Relaxed structures from a DFT study of Al on Ti's site next to F on O's site in TiO2 (I41/amd)

They can include metastable forms, forms that only their symmetry keeps from distorting, and reference structures, such as a clean host or a free molecule. Many lattices were held, and may come from another functional. Learned potentials proposed many of the starting structures, and made any amorphous part.

The perfect crystal (TiO2), relaxed in r2SCAN with the lattice held:
{"group": "I4_1/amd", "origin": 2, "cell": {"a": 3.778, "c": 9.581}, "sites": [["O", "8e", 0, 0.25, 0.0824], ["Ti", "4a", 0, 0.25, 0.875]]}
